Relaxed structures from a DFT study of the coincidence interface of Ru(0001) with two sheets of graphene

They can include metastable forms and reference structures, such as a clean host or a free molecule. Learned potentials proposed many of the starting structures, and made any amorphous part.

A slab (C64Ru52), relaxed in r2SCAN+rVV10 with the first 32 atoms held:
116
Lattice="9.4387 2.3355 0 -6.7419 7.0064 0 0 0 24.1784" pbc="T T F"
C 2.339 0.589 18.192
C 0.99 0.978 18.192
C 4.698 1.173 18.192
C 3.35 1.562 18.192
C 7.058 1.757 18.192
C 5.71 2.146 18.192
C 0.653 2.341 18.192
C 9.418 2.341 18.192
C -0.695 2.73 18.192
C 8.069 2.73 18.192
C 3.013 2.925 18.192
C 1.664 3.314 18.192
C 5.372 3.508 18.192
C 4.024 3.898 18.192
C -1.032 4.092 18.192
C 7.732 4.092 18.192
C -2.381 4.482 18.192
C 6.384 4.482 18.192
C 1.327 4.676 18.192
C -0.021 5.065 18.192
C 3.687 5.26 18.192
C 2.339 5.649 18.192
C -2.718 5.844 18.192
C 6.047 5.844 18.192
C -4.066 6.233 18.192
C 4.698 6.233 18.192
C -0.358 6.428 18.192
C -1.707 6.817 18.192
C 2.002 7.012 18.192
C 0.653 7.401 18.192
C 4.361 7.596 18.192
C 3.013 7.985 18.192
Ru 0.906 0.923 5.334
Ru 3.603 0.923 5.334
Ru -0.443 3.258 5.334
Ru 2.254 3.258 5.334
Ru 4.951 3.258 5.334
Ru 7.648 3.258 5.334
Ru -4.488 5.594 5.334
Ru -1.791 5.594 5.334
Ru 0.906 5.593 5.334
Ru 3.603 5.593 5.334
Ru 6.299 5.593 5.334
Ru -0.442 7.929 5.334
Ru 2.255 7.929 5.334
Ru -1.791 2.48 7.38
Ru 0.906 2.48 7.379
Ru 3.603 2.48 7.38
Ru 6.3 2.48 7.38
Ru 8.996 2.479 7.379
Ru -3.14 4.815 7.381
Ru -0.443 4.815 7.38
Ru 2.255 4.815 7.381
Ru 4.951 4.815 7.382
Ru 3.603 7.15 7.381
Ru -4.488 7.151 7.38
Ru -1.791 7.151 7.38
Ru 0.907 7.15 7.38
Ru 0.906 0.923 9.526
Ru 3.602 0.925 9.527
Ru -0.443 3.256 9.527
Ru 2.253 3.257 9.528
Ru 4.952 3.259 9.53
Ru 7.65 3.258 9.528
Ru -4.489 5.595 9.529
Ru -1.792 5.594 9.527
Ru 0.906 5.591 9.527
Ru 3.603 5.593 9.531
Ru 6.299 5.593 9.53
Ru -0.441 7.93 9.527
Ru 2.256 7.929 9.527
Ru -1.794 2.479 11.577
Ru 0.901 2.48 11.577
Ru 3.607 2.483 11.576
Ru 6.307 2.477 11.573
Ru 9 2.475 11.577
Ru -3.143 4.822 11.574
Ru -0.449 4.815 11.57
Ru 2.25 4.81 11.575
Ru 4.952 4.816 11.58
Ru 0.907 7.144 11.569
Ru 3.603 7.148 11.577
Ru -4.485 7.157 11.576
Ru -1.788 7.154 11.568
C 2.28 0.636 14.834
C -0.417 1.417 14.819
C 1.943 1.999 14.824
C 0.595 2.391 14.819
C 9.357 2.39 14.822
C 4.301 2.582 14.847
C 2.954 2.973 14.829
C -2.101 3.168 14.839
C 6.66 3.167 14.843
C 5.312 3.556 14.834
C 7.673 4.141 14.825
C 2.616 4.337 14.83
C -3.786 4.919 14.844
C 4.976 4.919 14.81
C 3.627 5.31 14.823
C 5.989 5.893 14.831
C -5.474 6.67 14.824
C 3.29 6.673 14.83
C 4.302 7.644 14.828
C 4.638 1.219 14.892
C 6.996 1.805 14.88
C 0.259 3.754 14.858
C -1.089 4.142 14.875
C 1.269 4.728 14.868
C -1.427 5.503 14.912
C -2.775 5.891 14.889
C 0.931 6.089 14.9
C -0.417 6.477 14.929
C 1.94 7.062 14.87
C -3.113 7.252 14.88
C -0.756 7.838 14.916
C 1.603 8.424 14.862

A slab (C64Ru53), relaxed in r2SCAN+rVV10 with the first 32 atoms held:
117
Lattice="9.4387 2.3355 0 -6.7419 7.0064 0 0 0 24.1784" pbc="T T F"
C -0.325 1.361 18.192
C -1.673 1.75 18.192
C 2.035 1.945 18.192
C 0.686 2.334 18.192
C 4.394 2.529 18.192
C 3.046 2.918 18.192
C -2.01 3.113 18.192
C 6.754 3.113 18.192
C -3.359 3.502 18.192
C 5.406 3.502 18.192
C 0.349 3.697 18.192
C -0.999 4.086 18.192
C 2.709 4.281 18.192
C 1.361 4.67 18.192
C -3.696 4.864 18.192
C 5.069 4.864 18.192
C -5.044 5.254 18.192
C 3.72 5.254 18.192
C -1.336 5.448 18.192
C -2.684 5.838 18.192
C 1.024 6.032 18.192
C -0.325 6.421 18.192
C -5.381 6.616 18.192
C 3.383 6.616 18.192
C -6.73 7.005 18.192
C 2.035 7.005 18.192
C -3.022 7.2 18.192
C -4.37 7.589 18.192
C -0.662 7.784 18.192
C -2.01 8.173 18.192
C 1.698 8.368 18.192
C 0.349 8.757 18.192
Ru 1.75 1.715 4.94
Ru 0.394 4.048 4.94
Ru -2.3 4.059 4.945
Ru 3.092 4.056 4.94
Ru -3.654 6.383 4.945
Ru 4.448 6.384 4.945
Ru 3.093 8.729 4.95
Ru -0.948 1.712 4.951
Ru 4.445 1.721 4.951
Ru 5.785 4.048 4.95
Ru -0.945 6.384 4.95
Ru 1.74 6.387 4.951
Ru 0.397 8.723 4.954
Ru 0.398 0.939 6.981
Ru 3.091 0.937 6.998
Ru -0.95 3.276 6.999
Ru 1.746 3.273 6.989
Ru 4.441 3.273 6.981
Ru 7.138 3.274 7.003
Ru -4.997 5.609 6.999
Ru -2.299 5.609 6.999
Ru 0.398 5.608 6.981
Ru 3.096 5.606 6.999
Ru 5.79 5.608 6.999
Ru -0.952 7.942 7.003
Ru 1.747 7.945 7.004
Ru -0.946 1.718 9.136
Ru 1.742 1.72 9.146
Ru 4.438 1.72 9.135
Ru -2.302 4.049 9.134
Ru 3.093 4.047 9.147
Ru 5.784 4.047 9.139
Ru 0.403 4.053 9.147
Ru -3.644 6.386 9.134
Ru -0.944 6.382 9.138
Ru 1.745 6.382 9.137
Ru 4.441 6.391 9.134
Ru 0.397 8.723 9.134
Ru 3.094 8.731 9.139
Ru 3.097 0.93 11.192
Ru 0.407 0.95 11.201
Ru -0.959 3.274 11.192
Ru 1.746 3.273 11.195
Ru 4.428 3.275 11.201
Ru 7.139 3.41 11.226
Ru -5.007 5.621 11.194
Ru -2.283 5.61 11.193
Ru 0.403 5.595 11.201
Ru 3.1 5.616 11.192
Ru 5.785 5.594 11.193
Ru -1.071 7.874 11.224
Ru 1.863 7.877 11.228
Ru 0.389 8.721 12.968
C 1.046 0.936 14.84
C 3.402 1.519 14.835
C 2.055 1.908 14.818
C 4.404 2.495 14.849
C -0.64 2.689 14.841
C 1.718 3.271 14.809
C 0.37 3.66 14.82
C 4.077 3.855 14.838
C 2.73 4.243 14.819
C 0.033 5.02 14.838
C 2.394 5.604 14.841
C -0.295 1.333 14.856
C 5.754 2.106 14.892
C 8.131 2.694 14.898
C -1.99 3.079 14.861
C 6.772 3.086 14.891
C -2.328 4.439 14.855
C 6.435 4.451 14.873
C -3.675 4.827 14.86
C 5.089 4.83 14.858
C -1.318 5.41 14.855
C 1.047 5.983 14.853
C -4.012 6.189 14.854
C 4.753 6.191 14.857
C -5.358 6.578 14.858
C 3.407 6.578 14.861
C -1.662 6.765 14.868
C -3.003 7.161 14.855
C 0.709 7.347 14.895
C -0.648 7.74 14.887
C 3.08 7.938 14.875
C 1.728 8.328 14.893

A slab (C64Ru54), relaxed in r2SCAN+rVV10 with the first 32 atoms held:
118
Lattice="9.4387 2.3355 0 -6.7419 7.0064 0 0 0 24.1784" pbc="T T F"
C 2.339 0.587 18.192
C 0.99 0.976 18.192
C 4.698 1.171 18.192
C 3.35 1.56 18.192
C 7.058 1.755 18.192
C 5.71 2.144 18.192
C 0.653 2.338 18.192
C 9.418 2.338 18.192
C -0.695 2.728 18.192
C 8.069 2.728 18.192
C 3.013 2.922 18.192
C 1.665 3.311 18.192
C 5.373 3.506 18.192
C 4.024 3.895 18.192
C -1.032 4.09 18.192
C 7.732 4.09 18.192
C -2.381 4.479 18.192
C 6.384 4.479 18.192
C 1.328 4.674 18.192
C -0.021 5.063 18.192
C 3.687 5.258 18.192
C 2.339 5.647 18.192
C -2.718 5.842 18.192
C 6.047 5.842 18.192
C -4.066 6.231 18.192
C 4.698 6.231 18.192
C -0.358 6.425 18.192
C -1.706 6.815 18.192
C 2.002 7.009 18.192
C 0.653 7.399 18.192
C 4.361 7.593 18.192
C 3.013 7.982 18.192
Ru 0.84 1.665 4.733
Ru 3.546 1.656 4.73
Ru 6.241 1.659 4.736
Ru -3.202 3.992 4.732
Ru -0.495 3.989 4.727
Ru 2.203 3.997 4.731
Ru 4.894 4 4.74
Ru 7.59 4 4.738
Ru -4.541 6.332 4.725
Ru -1.851 6.331 4.723
Ru 0.848 6.328 4.718
Ru 3.541 6.331 4.728
Ru 2.192 8.664 4.73
Ru -0.501 0.883 6.788
Ru 2.195 0.881 6.787
Ru -1.847 3.216 6.776
Ru 0.848 3.216 6.772
Ru 3.545 3.216 6.794
Ru 6.242 3.216 6.79
Ru -0.499 5.55 6.776
Ru 2.192 5.545 6.764
Ru -3.197 5.554 6.78
Ru 4.891 5.552 6.779
Ru -1.849 7.885 6.768
Ru 0.851 7.882 6.767
Ru 3.545 7.889 6.782
Ru 6.253 1.643 8.91
Ru 0.844 1.661 8.923
Ru 3.55 1.653 8.908
Ru -3.191 3.997 8.906
Ru -0.498 3.996 8.926
Ru 2.206 3.995 8.937
Ru 4.894 3.991 8.927
Ru 7.59 3.996 8.925
Ru -4.545 6.332 8.912
Ru -1.846 6.324 8.916
Ru 0.851 6.321 8.931
Ru 3.531 6.33 8.905
Ru 2.195 8.665 8.91
Ru -0.442 0.849 11.017
Ru 2.202 0.902 10.976
Ru 3.464 3.143 11.028
Ru 6.274 3.116 11.009
Ru 0.859 3.214 10.987
Ru 2.198 5.55 10.991
Ru -3.195 5.558 10.977
Ru -0.509 5.556 10.977
Ru 4.875 5.713 11.008
Ru -1.832 7.879 10.97
Ru 0.857 7.873 10.975
Ru 3.532 7.907 10.974
Ru -1.839 3.333 11.063
Ru 4.867 4.195 12.744
Ru 7.618 4.099 12.919
C 1.014 0.94 14.796
C -0.339 1.329 14.806
C 2.014 1.914 14.818
C -0.674 2.7 14.83
C 1.674 3.279 14.833
C 0.333 3.676 14.82
C -2.373 4.459 14.843
C -0.01 5.03 14.828
C -1.361 5.42 14.827
C 1 6.001 14.844
C -4.056 6.2 14.826
C -5.401 6.587 14.811
C -1.697 6.78 14.846
C -3.044 7.169 14.839
C 3.025 7.947 14.83
C 3.36 1.521 14.852
C 5.717 2.094 14.933
C 4.372 2.486 14.9
C 8.085 2.681 14.879
C -2.03 3.092 14.856
C 6.737 3.069 14.942
C 4.024 3.855 14.878
C 2.673 4.253 14.865
C 6.398 4.444 14.926
C -3.719 4.841 14.851
C 5.041 4.84 14.898
C 2.344 5.614 14.867
C 4.705 6.211 14.868
C 3.359 6.59 14.859
C 0.665 7.362 14.861
C -0.685 7.75 14.881
C 1.678 8.325 14.857

A slab (C64Ru54), relaxed in r2SCAN+rVV10 with the first 32 atoms held:
118
Lattice="9.4387 2.3355 0 -6.7419 7.0064 0 0 0 24.1784" pbc="T T F"
C 2.339 0.587 18.192
C 0.99 0.976 18.192
C 4.698 1.171 18.192
C 3.35 1.56 18.192
C 7.058 1.755 18.192
C 5.71 2.144 18.192
C 0.653 2.338 18.192
C 9.418 2.338 18.192
C -0.695 2.728 18.192
C 8.069 2.728 18.192
C 3.013 2.922 18.192
C 1.665 3.311 18.192
C 5.373 3.506 18.192
C 4.024 3.895 18.192
C -1.032 4.09 18.192
C 7.732 4.09 18.192
C -2.381 4.479 18.192
C 6.384 4.479 18.192
C 1.328 4.674 18.192
C -0.021 5.063 18.192
C 3.687 5.258 18.192
C 2.339 5.647 18.192
C -2.718 5.842 18.192
C 6.047 5.842 18.192
C -4.066 6.231 18.192
C 4.698 6.231 18.192
C -0.358 6.425 18.192
C -1.706 6.815 18.192
C 2.002 7.009 18.192
C 0.653 7.399 18.192
C 4.361 7.593 18.192
C 3.013 7.982 18.192
Ru 1.594 1.143 4.743
Ru 4.294 1.14 4.731
Ru -2.447 3.472 4.741
Ru 0.245 3.477 4.736
Ru 2.946 3.475 4.726
Ru 5.641 3.484 4.739
Ru 8.332 3.471 4.746
Ru -3.798 5.815 4.74
Ru -1.107 5.81 4.735
Ru 1.599 5.809 4.733
Ru 4.285 5.815 4.738
Ru 0.249 8.147 4.74
Ru 2.94 8.143 4.745
Ru 0.248 0.361 6.796
Ru -1.103 2.699 6.798
Ru 1.596 2.702 6.773
Ru 4.29 2.697 6.784
Ru 6.987 2.696 6.786
Ru -2.45 5.033 6.797
Ru 0.249 5.036 6.791
Ru 2.947 5.032 6.77
Ru 5.639 5.034 6.784
Ru -3.795 7.367 6.777
Ru -1.1 7.367 6.791
Ru 1.599 7.366 6.783
Ru 4.293 7.366 6.796
Ru 4.299 1.142 8.924
Ru 1.61 1.152 8.911
Ru -2.45 3.466 8.931
Ru 0.251 3.481 8.908
Ru 2.944 3.478 8.936
Ru 5.633 3.479 8.925
Ru 8.337 3.476 8.927
Ru -3.8 5.815 8.932
Ru -1.101 5.806 8.923
Ru 1.607 5.813 8.934
Ru 4.287 5.816 8.95
Ru 0.25 8.136 8.92
Ru 2.947 8.137 8.93
Ru 0.337 0.381 10.992
Ru 6.848 2.623 11.019
Ru 1.593 2.705 10.978
Ru 4.28 2.687 10.982
Ru -1.093 2.799 11.033
Ru -2.474 5.02 10.99
Ru 0.251 5.029 10.984
Ru 2.947 5.015 10.995
Ru 5.639 5.039 11.006
Ru 4.352 7.349 11.032
Ru -3.79 7.393 10.983
Ru -1.093 7.354 10.987
Ru 1.513 7.315 11.069
Ru 8.181 3.507 12.757
Ru 2.853 8.156 12.939
C 4.661 1.188 14.815
C 4.324 2.549 14.804
C 2.977 2.94 14.813
C 5.33 3.523 14.814
C 2.639 4.298 14.808
C 1.289 4.687 14.847
C -3.755 4.886 14.82
C 4.998 4.883 14.805
C 3.653 5.262 14.79
C -2.753 5.859 14.831
C 6.01 5.862 14.839
C 3.315 6.626 14.819
C -3.089 7.223 14.821
C 4.332 7.608 14.825
C -0.734 7.802 14.849
C 2.312 0.612 14.859
C -0.391 1.391 14.926
C 7.009 1.765 14.893
C 1.969 1.969 14.859
C 0.624 2.364 14.897
C 9.386 2.351 14.942
C -2.085 3.15 14.889
C 6.677 3.129 14.857
C 0.28 3.72 14.887
C -1.07 4.113 14.898
C 7.69 4.117 14.898
C -1.406 5.47 14.859
C 0.943 6.041 14.864
C -0.396 6.439 14.864
C -5.438 6.64 14.9
C 1.959 7.01 14.875
C 1.622 8.375 14.93

A slab (C64Ru52), relaxed in r2SCAN+rVV10 with the first 32 atoms held:
116
Lattice="9.4387 2.3355 0 -6.7419 7.0064 0 0 0 24.1784" pbc="T T F"
C 2.339 0.589 18.192
C 0.99 0.978 18.192
C 4.698 1.173 18.192
C 3.35 1.562 18.192
C 7.058 1.757 18.192
C 5.71 2.146 18.192
C 0.653 2.341 18.192
C 9.418 2.341 18.192
C -0.695 2.73 18.192
C 8.069 2.73 18.192
C 3.013 2.925 18.192
C 1.664 3.314 18.192
C 5.372 3.508 18.192
C 4.024 3.898 18.192
C -1.032 4.092 18.192
C 7.732 4.092 18.192
C -2.381 4.482 18.192
C 6.384 4.482 18.192
C 1.327 4.676 18.192
C -0.021 5.065 18.192
C 3.687 5.26 18.192
C 2.339 5.649 18.192
C -2.718 5.844 18.192
C 6.047 5.844 18.192
C -4.066 6.233 18.192
C 4.698 6.233 18.192
C -0.358 6.428 18.192
C -1.707 6.817 18.192
C 2.002 7.012 18.192
C 0.653 7.401 18.192
C 4.361 7.596 18.192
C 3.013 7.985 18.192
Ru 0.99 0.978 6.074
Ru 3.687 0.975 6.067
Ru -3.06 3.317 6.067
Ru -0.355 3.315 6.067
Ru 2.344 3.317 6.064
Ru 5.04 3.317 6.067
Ru 7.727 3.317 6.064
Ru -4.403 5.644 6.064
Ru -1.708 5.648 6.066
Ru 0.993 5.649 6.066
Ru 3.687 5.644 6.067
Ru -0.359 7.987 6.066
Ru 2.336 7.987 6.067
Ru -1.711 2.532 8.116
Ru 0.99 2.538 8.109
Ru 3.686 2.541 8.116
Ru 6.385 2.537 8.115
Ru 9.078 2.534 8.109
Ru -3.057 4.871 8.115
Ru -0.359 4.869 8.113
Ru 2.34 4.869 8.115
Ru 5.035 4.871 8.11
Ru -4.401 7.205 8.109
Ru -1.708 7.208 8.113
Ru 0.992 7.207 8.113
Ru 3.692 7.204 8.116
Ru 0.99 0.978 10.231
Ru 3.686 0.985 10.248
Ru -0.363 3.31 10.248
Ru 2.345 7.983 10.248
Ru -3.043 3.316 10.255
Ru 2.339 3.312 10.255
Ru 5.031 3.302 10.255
Ru 7.734 3.315 10.255
Ru -4.405 5.65 10.255
Ru -1.711 5.647 10.264
Ru 0.994 5.646 10.264
Ru 3.679 5.659 10.255
Ru -0.357 7.99 10.264
Ru 0.964 2.534 12.302
Ru 6.405 2.542 12.322
Ru 9.095 2.513 12.302
Ru 2.334 4.849 12.322
Ru -3.071 4.886 12.322
Ru -0.367 4.88 12.278
Ru 5.035 4.871 12.273
Ru -4.391 7.23 12.302
Ru -1.694 7.209 12.278
Ru 0.986 7.194 12.278
Ru 3.709 2.533 12.37
Ru -1.716 2.556 12.37
Ru 3.674 7.188 12.37
C -0.358 1.371 14.518
C 2.004 1.95 14.518
C 9.39 2.331 14.549
C 0.658 2.369 14.549
C 3.018 2.925 14.541
C 7.73 4.097 14.541
C 5.035 4.871 14.479
C -5.417 6.621 14.518
C -4.381 7.577 14.549
C 4.359 7.591 14.541
C 4.362 2.505 14.633
C -2.018 3.135 14.633
C 6.714 3.087 14.631
C -3.378 3.521 14.562
C 5.376 3.49 14.562
C 2.651 4.309 14.631
C -3.698 4.881 14.631
C 3.669 5.266 14.562
C 3.323 6.637 14.633
C 0.323 3.721 14.892
C -1.016 4.105 14.944
C 1.982 7.02 14.944
C -3.043 7.191 14.892
C -2.041 8.159 14.944
C 1.646 8.372 14.892
C 7.046 1.748 14.97
C 1.326 4.691 14.97
C -2.704 5.838 14.97
C -1.367 5.451 15.162
C 0.992 6.043 15.162
C -0.7 7.789 15.162
C -0.358 6.428 15.276

A slab (C64Ru52), relaxed in r2SCAN+rVV10 with the first 32 atoms held:
116
Lattice="9.4387 2.3355 0 -6.7419 7.0064 0 0 0 24.1784" pbc="T T F"
C 2.338 0.593 18.192
C 0.989 0.982 18.192
C 4.697 1.177 18.192
C 3.349 1.566 18.192
C 7.057 1.761 18.192
C 5.709 2.15 18.192
C 0.652 2.345 18.192
C 9.417 2.345 18.192
C -0.696 2.734 18.192
C 8.068 2.734 18.192
C 3.012 2.928 18.192
C 1.664 3.318 18.192
C 5.372 3.512 18.192
C 4.023 3.902 18.192
C -1.033 4.096 18.192
C 7.731 4.096 18.192
C -2.382 4.485 18.192
C 6.383 4.485 18.192
C 1.326 4.68 18.192
C -0.022 5.069 18.192
C 3.686 5.264 18.192
C 2.338 5.653 18.192
C -2.719 5.848 18.192
C 6.046 5.848 18.192
C -4.067 6.237 18.192
C 4.697 6.237 18.192
C -0.359 6.432 18.192
C -1.707 6.821 18.192
C 2.001 7.016 18.192
C 0.652 7.405 18.192
C 4.36 7.599 18.192
C 3.012 7.989 18.192
Ru 2.341 3.708 6.048
Ru -1.709 6.039 6.048
Ru 2.335 8.381 6.048
Ru 0.989 1.37 6.055
Ru 3.685 1.372 6.055
Ru -3.058 3.701 6.053
Ru -0.363 3.708 6.054
Ru 5.04 3.708 6.053
Ru 7.727 3.711 6.053
Ru -4.403 6.043 6.055
Ru 0.989 6.042 6.053
Ru 3.687 6.039 6.054
Ru -0.356 8.381 6.054
Ru -0.362 0.589 8.102
Ru 2.338 0.593 8.094
Ru -1.71 2.926 8.103
Ru 0.986 2.929 8.094
Ru 3.685 2.933 8.102
Ru 6.382 2.932 8.103
Ru -3.051 5.263 8.102
Ru -0.362 5.263 8.097
Ru 2.339 5.262 8.097
Ru 5.038 5.263 8.103
Ru -1.706 7.602 8.094
Ru 0.99 7.602 8.097
Ru 3.687 7.597 8.094
Ru 0.981 1.372 10.224
Ru 3.69 1.379 10.224
Ru -0.36 3.703 10.248
Ru 2.332 3.705 10.236
Ru -4.4 6.035 10.224
Ru -1.707 6.048 10.236
Ru 3.69 6.044 10.248
Ru -0.362 8.381 10.248
Ru 2.343 8.375 10.236
Ru -3.05 3.717 10.25
Ru 5.022 3.707 10.25
Ru 7.737 3.696 10.25
Ru 0.989 6.042 10.251
Ru 2.338 0.593 12.242
Ru -1.716 2.947 12.307
Ru 0.961 2.916 12.297
Ru 6.404 2.926 12.307
Ru 5.022 5.247 12.307
Ru -0.35 5.28 12.267
Ru 2.319 5.264 12.267
Ru -1.703 7.63 12.297
Ru 0.999 7.584 12.267
Ru 3.711 7.581 12.297
Ru -0.352 0.572 12.35
Ru 3.664 2.933 12.35
Ru -3.041 5.281 12.35
C 2.338 0.593 14.439
C -0.354 1.373 14.537
C 2.002 1.976 14.544
C 4.359 2.534 14.537
C 5.374 3.51 14.518
C 7.732 4.1 14.518
C -3.733 4.879 14.537
C 6.042 5.847 14.518
C -5.434 6.617 14.544
C -3.038 7.199 14.544
C 9.391 2.333 14.629
C 0.662 2.38 14.616
C 3.015 2.957 14.629
C -2.021 3.136 14.556
C 6.719 3.096 14.556
C 5.012 4.889 14.556
C -2.696 5.831 14.629
C 4.324 7.59 14.616
C -2.019 8.157 14.616
C 7.051 1.744 14.893
C -1.016 4.1 14.893
C 2.674 4.309 14.942
C 3.674 5.277 14.893
C -1.354 5.45 14.942
C 1.648 8.368 14.942
C 0.327 3.716 14.964
C 3.336 6.632 14.964
C -0.694 7.78 14.964
C 1.331 4.681 15.149
C -0.36 6.427 15.149
C 1.997 7.019 15.149
C 0.989 6.042 15.265

A periodic cell (C64Ru91), relaxed in r2SCAN+rVV10 with the first 45 atoms held:
155
Lattice="9.4387 2.3355 0 -6.7419 7.0064 0 -5.3935 1.557 21.6788" pbc="T T T"
Ru 5.035 4.872 1.448
Ru -0.351 0.197 1.466
Ru -1.702 2.535 1.462
Ru 0.983 2.533 1.466
Ru 3.683 2.533 1.462
Ru 6.394 2.531 1.463
Ru -3.056 4.884 1.463
Ru -0.362 4.873 1.47
Ru 2.329 4.865 1.463
Ru -4.403 7.215 1.466
Ru -1.703 7.21 1.47
Ru 0.991 7.203 1.47
Ru 3.686 7.212 1.462
C -5.752 7.986 19.749
C -0.696 2.729 19.846
C 1.661 3.315 19.847
C -5.076 5.263 19.831
C -6.424 5.651 19.846
C -4.065 6.237 19.847
C -6.762 7.012 19.794
C -8.11 7.4 19.847
C -4.403 7.598 19.794
C -3.393 8.571 19.846
C -8.448 8.762 19.831
C -6.09 9.348 19.794
C -3.732 9.932 19.831
C -3.054 2.146 19.86
C -5.753 2.927 19.87
C -3.391 3.51 19.87
C -4.74 3.9 19.86
C 4.022 3.899 19.86
C -2.381 4.482 19.947
C 2.339 5.65 19.947
C -10.809 8.179 19.87
C -1.033 9.154 19.947
C -1.033 4.09 19.961
C -7.434 4.678 19.961
C 1.326 4.674 19.962
C -0.021 5.063 20.034
C -2.72 5.848 19.962
C -9.119 6.429 19.962
C -1.71 6.82 20.034
C 0.656 7.404 20.034
C -2.046 8.183 19.961
C -0.358 6.429 20.097
Ru 0.99 0.979 3.509
Ru -3.056 3.314 3.5
Ru -0.361 3.313 3.506
Ru 2.339 3.314 3.504
Ru 5.035 3.317 3.5
Ru 7.733 3.316 3.504
Ru 0.991 5.648 3.506
Ru 3.688 5.649 3.5
Ru -4.405 5.651 3.504
Ru -1.709 5.65 3.506
Ru -3.056 7.989 3.506
Ru -0.357 7.988 3.506
Ru 2.342 7.985 3.506
Ru -1.708 2.536 5.64
Ru 0.99 2.536 5.64
Ru 3.688 2.538 5.64
Ru 6.383 2.537 5.637
Ru -3.055 4.871 5.637
Ru -0.36 4.872 5.64
Ru 2.34 4.872 5.637
Ru 5.035 4.872 5.632
Ru -7.1 7.207 5.64
Ru -4.403 7.208 5.64
Ru -1.706 7.209 5.64
Ru 0.991 7.206 5.64
Ru 3.688 7.206 5.64
Ru -1.708 0.979 7.768
Ru -3.056 3.315 7.772
Ru -0.359 3.314 7.771
Ru 2.339 3.317 7.768
Ru 5.036 3.316 7.772
Ru -4.402 5.649 7.768
Ru -1.707 5.649 7.77
Ru 3.688 5.649 7.772
Ru 0.991 5.651 7.77
Ru -5.752 7.986 7.777
Ru -3.055 7.987 7.771
Ru -0.359 7.986 7.77
Ru 2.34 7.985 7.771
Ru -1.71 2.535 9.905
Ru 0.992 2.539 9.9
Ru 3.688 2.54 9.905
Ru -5.749 4.869 9.905
Ru -3.058 4.87 9.904
Ru -0.358 4.87 9.902
Ru 2.342 4.87 9.904
Ru 5.035 4.872 9.902
Ru -7.103 7.208 9.9
Ru -4.402 7.204 9.9
Ru -1.708 7.208 9.902
Ru 0.991 7.208 9.902
Ru -0.359 9.547 9.904
Ru -3.045 3.317 12.036
Ru -0.366 3.314 12.028
Ru 2.338 3.313 12.035
Ru 5.032 3.305 12.036
Ru -7.095 5.644 12.028
Ru -1.71 5.65 12.044
Ru 0.992 5.648 12.044
Ru -4.404 5.652 12.035
Ru 3.68 5.658 12.036
Ru -8.447 7.986 12.035
Ru -5.752 7.986 12.012
Ru -3.052 7.993 12.028
Ru -0.357 7.989 12.044
Ru -4.403 2.536 14.047
Ru -1.716 2.549 14.129
Ru 0.962 2.538 14.073
Ru -5.758 4.857 14.129
Ru -3.07 4.885 14.091
Ru -0.365 4.884 14.054
Ru 2.335 4.853 14.091
Ru -7.087 7.182 14.073
Ru -4.388 7.231 14.073
Ru -1.692 7.208 14.054
Ru 0.983 7.195 14.054
Ru -3.039 9.545 14.129
Ru -0.34 9.549 14.091
C -1.709 1.763 16.335
C 0.658 2.371 16.328
C -4.403 2.536 16.269
C 3.019 2.925 16.335
C -5.081 5.256 16.335
C -5.417 6.621 16.303
C -6.791 7.002 16.328
C -4.381 7.578 16.328
C -7.101 8.379 16.303
C -4.737 8.958 16.303
C -2.02 3.136 16.436
C -3.378 3.522 16.366
C -6.114 4.301 16.436
C 2.653 4.309 16.425
C -3.7 4.881 16.425
C 3.67 5.267 16.366
C -9.466 7.761 16.425
C -2.379 9.515 16.436
C -1.366 10.498 16.366
C 0.323 3.721 16.674
C -1.018 4.105 16.735
C -7.455 4.684 16.735
C -7.792 6.037 16.674
C -3.044 7.193 16.674
C -2.041 8.162 16.735
C 1.325 4.69 16.756
C -2.706 5.841 16.756
C -9.133 6.42 16.756
C -1.367 5.452 16.951
C 0.992 6.043 16.951
C -0.7 7.791 16.951
C -0.358 6.429 17.067
